Relaxed point defects in TiSnBa2O6 (Fm-3m)

Each is one defect in a periodic cell, named by the atoms that it adds and removes. Nearby atoms may have rearranged, and its site needn't be the most stable one. Unless it was free, the lattice is the bulk crystal's, which may come from another functional.

K in place of one Ba atom (Ba11KO36Sn6Ti6, charge +1), loosely relaxed in r2SCAN:
60
Lattice="8.1241 4.062 -4.062 4.062 -8.1241 -4.062 -4.062 -4.062 -8.1241" pbc="T T T"
Ba 6.073 -6.103 -14.2
O 2.082 -8.073 -12.202
O 6.034 -8.124 -12.171
O 4.067 -6.151 -12.197
O 8.098 -6.049 -12.189
Sn 4.049 -4.109 -12.199
O 6.125 -4.079 -12.206
Ti 8.109 -4.135 -12.202
O 4.095 -2.04 -12.216
O 0.682 -10.61 -12.111
Ti 4.038 -8.146 -12.149
O 4.069 -8.102 -10.201
Ba 6.072 -6.106 -10.171
O 8.103 -4.052 -10.226
O -0.067 -4.028 -10.167
Ba 6.086 -2.037 -10.154
O 3.94 -0.14 -10.218
O -0.007 -8.13 -10.131
Ba 2.02 -6.093 -10.138
O 4.049 -4.057 -10.106
Ba 1.973 -2.062 -10.129
K 2.099 -10.1 -10.027
O 8.149 -6.116 -8.159
O 6.024 -4.048 -8.154
O 10.168 -3.988 -8.159
O 8.1 -1.976 -8.152
Sn 4.039 -0.019 -8.162
O 1.942 -8.069 -8.111
Sn 4.035 -8.139 -8.128
O 4.049 -6.05 -8.123
O -0.145 -6.029 -8.134
O 2.093 -4.059 -8.114
Ti 4.061 -4.067 -8.149
Sn 0.047 -3.998 -8.111
Sn 8.085 -4.044 -8.146
O -2.334 -3.619 -8.089
O 4.056 -2.101 -8.081
O 0.025 -1.966 -8.136
O 6.13 -0.017 -8.129
Ti 8.054 0.001 -8.148
Ba 6.128 -6.055 -6.188
O 8.109 -0.021 -6.159
Ba 6.05 1.991 -6.164
Ba 1.988 -6.079 -6.141
O -0.004 -4.058 -6.058
O 4.08 -4.141 -6.088
O 8.127 -4.055 -6.077
Ba 2.021 -2.024 -6.082
Ba 6.091 -2.03 -6.105
O 4.058 0.011 -6.055
O 3.996 -8.181 -6.042
O 2.088 -4.192 -4.054
Sn 4.116 -3.957 -4.05
O 4.055 -1.931 -4.059
O 2.072 0.018 -4.069
Ti 4.046 0.028 -4.096
O 6.038 0.018 -4.054
Ti 7.931 3.858 -4.074
O 0.051 -2.102 -4.042
Ba 2.027 -2.055 -2.066

K in place of one Ba atom (Ba25KO78Sn13Ti13, charge -1), loosely relaxed in r2SCAN:
130
Lattice="12.1861 0 -4.062 4.062 -12.1861 0 0 4.062 -12.1861" pbc="T T T"
O 12.19 -4.063 -14.267
O 8.122 0.004 -14.267
O 12.184 -8.123 -14.17
Ba 10.153 -6.085 -14.215
Ba 14.237 -6.093 -14.218
Ba 10.145 -2.039 -14.206
O 12.185 0.002 -14.168
Ba 10.156 2.036 -14.225
Ti 4.084 -8.1 -12.165
O 6.042 -8.144 -12.208
Sn 8.109 -8.109 -12.169
O 10.2 -8.124 -12.186
Ti 12.186 -8.122 -12.188
O 14.173 -8.124 -12.188
O 4.041 -6.144 -12.208
O 12.187 -6.143 -12.186
O 8.147 -6.042 -12.209
Sn 4.079 -4.076 -12.172
Ti 8.102 -4.087 -12.166
O 10.115 -4.061 -12.19
Sn 12.187 -4.061 -12.186
O 14.257 -4.061 -12.184
O 6.146 -4.042 -12.208
O 8.126 -2.074 -12.189
O 4.063 -1.986 -12.186
O 12.186 -1.978 -12.185
O 2.079 -0.002 -12.185
Ti 4.061 0 -12.185
O 6.044 0.005 -12.186
Sn 8.124 -0.005 -12.188
O 10.204 0.008 -12.186
Ti 12.188 0.009 -12.186
O 4.06 1.987 -12.186
O 12.186 1.991 -12.186
O 8.124 2.076 -12.186
O 4.041 -8.145 -10.207
O 12.19 -8.123 -10.205
K 6.093 -6.092 -10.155
Ba 10.137 -6.094 -10.154
Ba 14.222 -6.086 -10.157
O 8.148 -4.041 -10.208
Ba 6.095 -2.049 -10.158
Ba 10.153 -2.033 -10.163
O 4.062 0.001 -10.206
O 12.19 0.004 -10.199
Ba 10.16 2.036 -10.159
Ba 2.03 2.05 -10.156
O 8.145 -8.146 -10.103
O 12.184 -4.064 -10.105
O 4.04 -4.039 -10.104
Ba 2.034 -2.033 -10.148
O 8.124 0.001 -10.109
Ba 6.092 2.037 -10.149
O 12.19 -10.204 -8.126
Sn 4.076 -8.106 -8.14
O 6.144 -8.146 -8.102
Ti 8.098 -8.103 -8.146
O 10.112 -8.125 -8.123
Sn 12.181 -8.125 -8.125
O 14.262 -8.124 -8.125
O 8.145 -6.145 -8.101
O 4.041 -6.039 -8.103
O 12.187 -6.046 -8.125
Ti 4.083 -4.083 -8.149
Sn 8.108 -4.078 -8.14
O 10.198 -4.063 -8.123
Ti 12.181 -4.063 -8.123
O 6.041 -4.038 -8.104
O 4.06 -2.07 -8.124
O 12.186 -2.08 -8.128
O 8.126 -1.988 -8.125
O 1.982 0.005 -8.126
Sn 4.062 0.002 -8.124
O 6.143 -0.003 -8.127
Ti 8.125 -0.005 -8.126
O 10.108 -0.002 -8.129
Sn 12.188 0 -8.119
O 4.064 2.072 -8.124
Ba 6.1 -10.152 -6.096
Ba 14.221 -10.162 -6.093
Ba 10.147 -10.144 -6.104
O 8.124 -8.127 -6.133
Ba 6.091 -6.091 -6.112
Ba 10.153 -6.1 -6.096
Ba 14.222 -6.096 -6.089
O 4.06 -4.059 -6.136
O 8.123 -4.06 -6.05
O 12.183 -4.066 -6.14
Ba 2.042 -2.04 -6.102
Ba 6.085 -2.033 -6.095
Ba 10.162 -2.024 -6.087
O 8.12 0 -6.143
O 12.186 -0.001 -6.051
O 4.063 -8.123 -6.049
O 12.194 -8.123 -6.045
O 4.064 0.001 -6.041
O 8.123 -10.204 -4.058
O 4.064 -10.107 -4.065
O 12.188 -10.105 -4.064
Ti 4.063 -8.124 -4.062
O 6.043 -8.123 -4.062
Sn 8.124 -8.123 -4.062
O 10.207 -8.123 -4.063
Ti 12.193 -8.123 -4.061
O 14.177 -8.123 -4.062
O 4.063 -6.141 -4.058
O 12.19 -6.136 -4.059
O 8.122 -6.042 -4.065
O 1.982 -4.063 -4.059
Sn 4.061 -4.062 -4.068
O 6.14 -4.062 -4.062
Ti 8.123 -4.061 -4.068
O 10.106 -4.065 -4.063
Sn 12.186 -4.055 -4.061
O 8.12 -2.077 -4.065
O 4.063 -1.982 -4.055
O 12.185 -1.988 -4.064
O 2.081 -0.001 -4.061
Ti 4.063 0.002 -4.054
O 6.05 0.005 -4.058
Sn 8.13 0.002 -4.063
O 10.198 -0.001 -4.064
O 4.062 -8.125 -2.076
O 4.062 0.001 -2.072
Ba 6.093 -10.155 -2.012
O 8.125 -8.121 -1.991
Ba 6.1 -6.094 -2.026
O 4.063 -4.062 -1.987
Ba 2.023 -2.03 -2.027
Ba 6.09 -2.026 -2.027
